Relaxed point defects in CdAl2Se2S2 (R-3m)

Each is one defect in a periodic cell, named by the atoms that it adds and removes. Nearby atoms may have rearranged, and its site needn't be the most stable one. Unless it was free, the lattice is the bulk crystal's, which may come from another functional.

Al in place of one S atom (Al15Cd7S13Se14, charge -3), loosely relaxed in r2SCAN+rVV10:
49
Lattice="-9.6386 -3.3389 0 -7.7108 6.6778 0 -1.9277 -1.113 -12.6665" pbc="T T T"
Cd -1.984 -1.12 -12.65
Cd -11.545 2.441 -12.084
S -9.676 -3.288 -11.287
S -15.418 0.034 -11.259
S -7.686 0.019 -11.32
S -11.588 0.033 -11.19
S -3.919 0.125 -11.091
S -13.747 3.421 -10.968
S -9.36 3.396 -10.919
Al -7.67 -0.031 -9.154
Al -9.682 -3.389 -9.131
Al -15.432 -0.008 -9.097
Al -11.562 0 -9.032
Al -3.878 0.04 -8.981
Al -13.601 3.301 -8.863
Al -9.531 3.311 -8.815
Se -9.611 -1.131 -8.089
Se -13.508 -1.032 -7.952
Se -5.81 -1.098 -7.928
Se -7.586 2.117 -7.918
Se -15.564 2.16 -7.924
Se -11.574 2.205 -7.938
Se -9.654 5.615 -7.909
Se -7.699 -0.035 -4.767
Se -9.617 3.201 -4.847
Se -13.448 3.294 -4.766
Se -9.569 -3.343 -4.744
Se -11.548 -0.068 -4.727
Se -3.874 -0.021 -4.746
Se -5.775 3.322 -4.743
Al -5.792 -1.158 -3.707
Al -9.605 -1.138 -3.664
Al -15.379 2.208 -3.668
Al -11.534 2.168 -3.659
Al -7.699 2.174 -3.682
Al -3.865 2.192 -3.684
Al -9.614 5.446 -3.631
S -5.987 -1.149 -1.576
S -9.678 -0.994 -1.529
S -15.27 2.23 -1.532
S -11.492 2.285 -1.522
S -7.75 2.296 -1.54
S -3.877 2.328 -1.547
Al -9.584 5.354 -1.199
Cd -3.835 -0.044 -0.175
Cd -11.594 0.039 -0.067
Cd -7.756 0.1 -0.095
Cd -13.41 3.384 -0.073
Cd -5.847 3.387 -0.105

Al in place of one S atom (Al15Cd7S13Se14, charge +2, atomic moments summing to 0.4 μB), relaxed in r2SCAN+rVV10:
49
Lattice="-9.6386 -3.3389 0 -7.7108 6.6778 0 -1.9277 -1.113 -12.6665" pbc="T T T"
Cd -5.977 -1.089 -12.458
Cd -11.632 2.051 -12.479
Cd -9.833 5.484 -11.59
S -15.52 0.009 -11.311
S -13.509 3.318 -11.269
S -9.628 -3.313 -11.196
S -11.65 -0.203 -11.249
S -7.893 0.013 -11.186
S -4.138 0.142 -11.101
S -9.665 3.074 -11.112
Al -11.634 -0.057 -9.069
Al -15.485 -0.012 -9.125
Al -13.519 3.321 -9.073
Al -9.645 -3.321 -9.006
Al -7.779 -0.009 -9.017
Al -3.986 0.02 -8.92
Al -9.681 3.243 -8.93
Se -15.444 2.19 -8.05
Se -5.882 -1.172 -7.967
Se -13.582 -1.083 -7.976
Se -9.714 -1.111 -7.973
Se -11.651 2.159 -7.998
Se -7.709 2.206 -7.958
Se -9.697 5.548 -8.045
Se -9.518 -3.29 -4.951
Se -11.549 0.043 -4.721
Se -3.764 -0.011 -4.655
Se -7.614 0.056 -4.687
Se -5.726 3.309 -4.703
Se -13.394 3.391 -4.723
Se -9.571 3.386 -4.675
Al -9.581 -1.102 -3.842
Al -15.355 2.25 -3.846
Al -11.503 2.256 -3.66
Al -5.719 -1.097 -3.627
Al -3.8 2.215 -3.649
Al -7.678 2.261 -3.625
Al -9.481 5.626 -3.639
S -9.715 -1.31 -1.64
S -15.597 2.24 -1.643
Al -8.123 6.407 -1.604
S -3.847 2.11 -1.463
S -11.567 2.281 -1.48
S -5.763 -1.127 -1.442
S -7.818 2.265 -1.438
Cd -11.645 0.019 -0.132
Cd -7.772 -0.047 -0.106
Cd -13.573 3.318 -0.053
Cd -5.794 3.29 -0.1

Al in place of one Se atom (Al15Cd7S14Se13, charge +1), loosely relaxed in r2SCAN+rVV10:
49
Lattice="-9.6386 -3.3389 0 -7.7108 6.6778 0 -1.9277 -1.113 -12.6665" pbc="T T T"
Cd -9.605 -1.047 -12.616
Cd -15.445 2.364 -12.478
S -3.948 0.163 -11.277
S -15.415 0.057 -11.179
S -13.458 3.482 -11.171
S -9.671 -3.215 -11.148
S -9.649 3.582 -11.056
S -11.373 0.225 -10.971
S -7.959 0.258 -10.887
Al -9.678 1.615 -10.03
Al -3.889 -0.351 -9.092
Al -9.518 4.796 -9.086
Al -15.475 -0.19 -8.994
Al -17.161 3.028 -8.96
Al -13.33 3.151 -9.005
Al -11.656 -0.269 -8.811
Al -7.734 -0.175 -8.709
Se -13.578 -1.42 -7.982
Se -11.361 2.039 -8.049
Se -7.905 2.221 -8.04
Se -9.684 -1.394 -7.855
Se -5.814 -1.32 -7.893
Se -15.185 2.016 -7.942
Se -9.647 -3.209 -4.639
Se -11.601 0.128 -4.643
Se -7.702 0.149 -4.564
Se -3.877 0.1 -4.649
Se -9.643 3.435 -4.591
Se -13.497 3.472 -4.61
Se -5.84 3.457 -4.588
Al -9.669 -0.978 -3.606
Al -11.597 2.337 -3.567
Al -3.888 2.329 -3.623
Al -15.437 2.359 -3.588
Al -9.651 5.686 -3.626
Al -5.783 -0.995 -3.536
Al -7.736 2.355 -3.475
S -3.945 2.332 -1.452
S -9.597 5.737 -1.464
S -5.752 -0.995 -1.357
S -9.664 -0.837 -1.435
S -11.653 2.351 -1.391
S -15.443 2.495 -1.423
S -7.721 2.38 -1.271
Cd -9.679 -3.046 -0.087
Cd -11.661 0.119 -0.062
Cd -9.755 3.543 -0.12
Cd -5.749 3.636 -0.097
Cd -3.827 0.12 -0.045

Al in place of one Se atom (Al15Cd7S14Se13, charge +3), relaxed in r2SCAN+rVV10:
49
Lattice="-9.6386 -3.3389 0 -7.7108 6.6778 0 -1.9277 -1.113 -12.6665" pbc="T T T"
Cd -13.566 -1.108 -12.61
Cd -5.831 -1.042 -12.584
S -9.773 -3.387 -11.294
S -11.583 0.005 -11.253
S -9.685 3.375 -11.26
S -15.541 -0.049 -11.235
S -3.784 -0.046 -11.199
S -13.766 3.469 -10.995
S -7.783 -0.262 -10.85
Al -8.214 -2.505 -10.083
Al -4.31 0.437 -9.213
Al -9.531 3.083 -9.163
Al -11.428 -0.059 -9.085
Al -15.352 0.323 -9.101
Al -13.299 3.421 -8.849
Al -7.713 0.124 -8.68
Se -15.4 2.519 -8.082
Se -9.591 -1.182 -8.003
Se -13.488 -0.91 -7.998
Se -11.397 2.212 -7.955
Se -7.605 2.456 -7.908
Se -5.635 -0.965 -7.805
Al -9.68 5.111 -6.662
Se -9.764 -3.454 -4.707
Se -7.72 -0.055 -4.702
Se -11.64 0 -4.73
Se -5.777 3.226 -4.732
Se -13.53 3.315 -4.721
Se -3.814 -0.096 -4.608
Se -9.66 3.359 -4.545
Al -15.456 2.13 -3.764
Al -9.711 -1.125 -3.741
Al -5.838 -1.191 -3.587
Al -7.648 2.133 -3.61
Al -11.692 2.166 -3.589
Al -3.855 2.201 -3.592
Al -9.669 5.549 -3.407
S -9.843 -1.16 -1.584
S -15.522 2.139 -1.604
S -5.784 -1.115 -1.42
S -7.764 2.137 -1.44
S -11.649 2.218 -1.425
S -3.925 2.207 -1.414
S -9.761 5.486 -1.269
Cd -17.366 3.315 -0.254
Cd -7.896 -0.161 -0.199
Cd -13.684 3.264 -0.137
Cd -5.882 3.319 -0.095
Cd -9.7 3.255 0.001

Al in place of one Se atom (Al15Cd7S14Se13, charge -1), relaxed in r2SCAN+rVV10:
49
Lattice="-9.6386 -3.3389 0 -7.7108 6.6778 0 -1.9277 -1.113 -12.6665" pbc="T T T"
Cd -13.509 -1.129 -12.652
Cd -5.757 -1.105 -12.64
Cd -11.555 2.216 -12.649
Cd -9.635 5.563 -12.501
S -7.713 0.005 -11.271
S -9.581 -3.301 -11.21
S -15.441 0.031 -11.242
S -11.579 -0.028 -11.243
S -3.903 0.037 -11.181
S -13.469 3.34 -11.233
S -9.634 3.272 -11.213
Al -11.62 -0.038 -9.071
Al -7.717 0.022 -9.101
Al -15.46 0.107 -9.07
Al -13.413 3.353 -9.06
Al -9.554 -3.242 -8.985
Al -3.972 0.072 -8.952
Al -9.613 3.242 -8.986
Al -9.644 5.579 -8.226
Se -5.898 -1.131 -8.009
Se -13.594 -1.01 -8.01
Se -9.63 -0.981 -8.023
Se -11.585 2.129 -8.016
Se -7.629 2.17 -8.018
Se -15.325 2.299 -8.01
Se -9.65 -3.356 -4.689
Se -11.557 -0.013 -4.672
Se -7.714 -0.022 -4.672
Se -3.837 -0.015 -4.683
Se -13.494 3.321 -4.675
Se -9.645 3.346 -4.682
Se -5.786 3.333 -4.677
Al -9.643 -1.136 -3.6
Al -5.781 -1.132 -3.625
Al -15.432 2.213 -3.608
Al -11.572 2.211 -3.614
Al -7.718 2.208 -3.632
Al -3.856 2.217 -3.624
Al -9.636 5.556 -3.581
S -5.753 -1.107 -1.474
S -11.562 2.218 -1.46
S -7.721 2.207 -1.48
S -3.871 2.229 -1.471
S -15.449 2.253 -1.456
S -9.648 -1.16 -1.447
S -9.606 5.573 -1.431
Cd -7.714 -0.021 -0.013
Cd -13.494 3.357 0
Cd -5.799 3.356 -0.013

Al in place of one Se atom (Al15Cd7S14Se13, charge -3), relaxed in r2SCAN+rVV10:
49
Lattice="-9.6386 -3.3389 0 -7.7108 6.6778 0 -1.9277 -1.113 -12.6665" pbc="T T T"
Cd -13.49 -1.131 -12.6
Cd -9.661 -1.147 -12.59
Cd -15.454 2.236 -12.6
Cd -7.737 2.236 -12.591
Cd -9.666 5.553 -12.569
S -11.577 0.034 -11.251
S -7.694 -0.017 -11.285
S -13.482 3.351 -11.275
S -9.651 -3.341 -11.203
S -15.423 0.01 -11.235
S -3.893 -0.008 -11.237
S -9.667 3.326 -11.222
Al -11.585 0.029 -9.052
Al -7.706 0.026 -9.093
Al -13.48 3.36 -9.071
Al -9.97 -3.468 -8.966
Al -3.545 -0.147 -8.998
Al -15.422 0.061 -9.038
Al -9.619 3.721 -8.98
Se -13.524 -1.085 -8.098
Se -5.816 -1.104 -8.108
Se -9.634 -1.042 -8.101
Se -11.575 2.228 -8.095
Se -7.688 2.224 -8.106
Se -15.415 2.293 -8.097
Al -9.658 5.598 -7.32
Se -9.546 -3.316 -4.7
Se -11.568 -0.04 -4.668
Se -7.713 -0.02 -4.694
Se -3.916 0.015 -4.718
Se -9.623 3.235 -4.706
Se -13.451 3.316 -4.664
Se -5.788 3.354 -4.672
Al -9.63 5.546 -3.827
Al -9.618 -1.132 -3.605
Al -5.796 -1.119 -3.609
Al -15.388 2.241 -3.589
Al -11.542 2.176 -3.597
Al -7.702 2.19 -3.611
Al -3.891 2.21 -3.612
S -9.625 5.566 -1.643
S -9.646 -1.126 -1.458
S -5.805 -1.131 -1.459
S -7.697 2.19 -1.462
S -3.863 2.247 -1.463
S -15.434 2.21 -1.443
S -11.581 2.213 -1.448
Cd -3.817 -0.01 -0.053
Cd -9.625 3.38 -0.032

Al in place of one Se atom (Al15Cd7S14Se13, charge +2, atomic moments summing to 0.4 μB), loosely relaxed in r2SCAN+rVV10:
49
Lattice="-9.6386 -3.3389 0 -7.7108 6.6778 0 -1.9277 -1.113 -12.6665" pbc="T T T"
Cd -9.663 -1.056 -12.586
Cd -5.835 -1.006 -12.636
Cd -15.46 2.313 -12.464
S -3.85 0.095 -11.305
S -15.41 0.022 -11.166
S -13.489 3.447 -11.16
S -9.65 3.55 -11.157
S -9.756 -3.331 -10.961
S -11.303 0.24 -10.919
S -7.942 0.223 -10.873
Al -9.591 1.683 -9.927
Al -9.411 5.33 -9.793
Al -3.829 -0.136 -9.079
Al -15.448 -0.148 -8.978
Al -13.256 3.145 -8.998
Al -9.312 -3.442 -8.762
Al -11.574 -0.197 -8.755
Al -7.574 -0.133 -8.7
Se -11.291 2.082 -8.011
Se -7.798 2.174 -8.005
Se -13.527 -1.318 -7.936
Se -5.633 -1.306 -7.912
Se -15.134 2.04 -7.875
Se -9.566 -1.259 -7.732
Se -9.688 -3.241 -4.601
Se -11.646 0.096 -4.636
Se -3.958 0.078 -4.635
Se -9.68 3.385 -4.628
Se -5.866 3.437 -4.574
Se -13.536 3.466 -4.59
Se -7.726 0.123 -4.544
Al -9.726 5.633 -3.683
Al -9.703 -0.985 -3.62
Al -15.458 2.331 -3.585
Al -11.629 2.312 -3.579
Al -3.927 2.297 -3.605
Al -5.836 -1.024 -3.477
Al -7.776 2.338 -3.483
S -9.815 5.621 -1.512
S -9.682 -0.843 -1.43
S -11.702 2.297 -1.398
S -3.958 2.272 -1.425
S -15.441 2.447 -1.4
S -5.838 -1.039 -1.278
S -7.759 2.352 -1.278
Cd -9.827 -3.167 -0.488
Cd -11.682 0.085 -0.059
Cd -9.802 3.448 -0.111
Cd -5.76 3.561 -0.099

Al in place of one Se atom (Al15Cd7S14Se13, charge -2, atomic moments summing to 0.3 μB), relaxed in r2SCAN+rVV10:
49
Lattice="-9.6386 -3.3389 0 -7.7108 6.6778 0 -1.9277 -1.113 -12.6665" pbc="T T T"
Cd -13.504 -1.131 -12.635
Cd -9.653 -1.141 -12.644
Cd -15.436 2.242 -12.646
Cd -7.735 2.248 -12.646
Cd -9.645 5.563 -12.494
S -11.581 -0.001 -11.257
S -7.709 0.002 -11.293
S -13.477 3.346 -11.261
S -9.604 -3.314 -11.207
S -15.434 0.024 -11.249
S -3.902 0.024 -11.205
S -9.648 3.295 -11.21
Al -11.602 -0.004 -9.072
Al -7.714 0.025 -9.114
Al -15.441 0.085 -9.064
Al -13.447 3.355 -9.074
Al -9.739 -3.343 -8.972
Al -3.784 -0.027 -8.967
Al -9.613 3.461 -8.973
Se -5.869 -1.119 -8.068
Se -13.56 -1.039 -8.06
Se -9.629 -0.999 -8.069
Se -11.587 2.171 -8.061
Se -7.649 2.189 -8.067
Se -15.362 2.294 -8.057
Al -9.647 5.589 -7.717
Se -9.611 -3.345 -4.69
Se -11.556 -0.024 -4.678
Se -7.71 -0.026 -4.688
Se -3.861 -0.009 -4.693
Se -13.482 3.315 -4.678
Se -9.638 3.304 -4.686
Se -5.786 3.332 -4.684
Al -9.631 5.548 -3.656
Al -9.631 -1.138 -3.602
Al -5.784 -1.133 -3.623
Al -15.414 2.214 -3.602
Al -11.565 2.195 -3.61
Al -7.711 2.196 -3.627
Al -3.865 2.215 -3.626
S -9.648 -1.152 -1.452
S -5.772 -1.116 -1.473
S -15.449 2.239 -1.453
S -11.57 2.217 -1.459
S -7.713 2.2 -1.476
S -3.869 2.237 -1.475
S -9.61 5.573 -1.498
Cd -3.826 0.006 -0.004
Cd -9.626 3.35 -0.001

Al in place of one Cd atom (Al33Cd15S32Se32, charge +1), relaxed in r2SCAN+rVV10:
112
Lattice="-15.4217 0 0 -7.7108 -13.3556 0 -7.7108 4.4519 12.6665" pbc="T T T"
Cd -11.578 -13.345 0
Cd -9.637 -10.006 0.002
Cd -11.567 -6.677 0
Cd -7.707 -6.665 0.001
Cd -3.856 -6.677 -0.001
Cd -13.498 -3.347 -0.001
Cd -9.63 -3.349 0.002
Cd -5.798 -3.341 0.002
Cd -11.557 -0.007 0.001
Cd -7.712 0.001 -0.001
Al -0.001 0.001 -0.001
S -21.363 -12.335 1.348
S -9.479 -12.331 1.349
S -15.426 -2.036 1.348
S -17.364 -12.235 1.446
S -13.487 -12.23 1.447
S -19.277 -8.913 1.445
S -11.563 -8.915 1.446
S -7.704 -8.906 1.426
S -13.507 -5.555 1.445
S -9.645 -5.569 1.446
S -5.775 -5.563 1.445
S -17.341 -5.548 1.445
S -11.575 -2.227 1.426
S -7.715 -2.213 1.446
S -3.856 -2.213 1.425
S -15.423 -8.899 1.458
Al -15.424 -2.167 3.54
Al -17.309 1.103 3.539
Al -13.535 1.099 3.539
Al -23.131 -8.895 3.588
Al -19.267 -8.895 3.606
Al -15.423 -8.892 3.62
Al -11.576 -8.893 3.606
Al -21.202 -5.554 3.606
Al -17.345 -5.56 3.605
Al -13.503 -5.561 3.606
Al -9.642 -5.555 3.607
Al -19.277 -2.211 3.587
Al -11.57 -2.215 3.588
Al -7.712 -2.21 3.607
Al -9.636 1.133 3.607
Al -5.786 1.136 3.607
Se -21.204 -10.042 4.611
Se -9.637 -10.038 4.612
Se -17.322 -3.308 4.611
Se -13.526 -3.31 4.612
Se -11.597 0.026 4.611
Se -3.825 0.03 4.612
Se -17.35 -10.006 4.676
Se -13.494 -10.004 4.676
Se -19.274 -6.669 4.663
Se -15.424 -6.664 4.675
Se -11.571 -6.668 4.664
Se -7.711 -6.677 4.654
Se -9.649 -3.322 4.654
Se -5.774 -3.321 4.654
Se -15.423 0.012 4.66
Se -7.711 0.016 4.665
Se -23.135 -8.918 8.001
Se -15.422 -8.914 8.005
Se -25.071 -5.581 8.011
Se -21.196 -5.58 8.011
Se -23.135 -2.224 8.011
Se -19.274 -2.234 8.002
Se -15.422 -2.237 7.99
Se -11.571 -2.233 8.001
Se -17.352 1.102 7.99
Se -13.496 1.105 7.989
Se -27.02 -8.932 8.054
Se -19.248 -8.928 8.054
Se -17.32 -5.592 8.054
Se -13.523 -5.594 8.053
Se -21.208 1.137 8.053
Se -9.641 1.14 8.053
Al -15.423 -0.01 9.046
Al -25.059 -10.038 9.059
Al -21.21 -10.035 9.059
Al -17.311 -10.001 9.126
Al -13.536 -10.004 9.126
Al -23.134 -6.691 9.058
Al -19.275 -6.687 9.078
Al -15.422 -6.734 9.125
Al -11.569 -6.691 9.078
Al -21.204 -3.347 9.059
Al -17.343 -3.341 9.06
Al -13.501 -3.342 9.059
Al -9.643 -3.347 9.058
Al -19.27 -0.008 9.06
Al -11.579 -0.007 9.058
Al -7.714 -0.007 9.077
S -26.989 -6.689 11.239
S -23.13 -6.689 11.22
S -19.271 -6.674 11.24
S -13.505 -3.352 11.219
S -25.07 -3.339 11.219
S -21.2 -3.332 11.22
S -17.339 -3.347 11.22
S -23.141 0.004 11.238
S -19.283 0.013 11.22
S -15.423 -0.002 11.208
S -11.569 0.011 11.218
S -17.36 3.329 11.219
S -13.481 3.333 11.219
S -15.42 -6.866 11.317
S -21.366 3.429 11.317
S -9.483 3.435 11.317
Cd -28.906 -5.562 12.664
Cd -25.048 -5.561 12.663
Cd -21.216 -5.553 12.664
Cd -23.138 -2.236 12.664
Cd -9.652 1.113 12.663
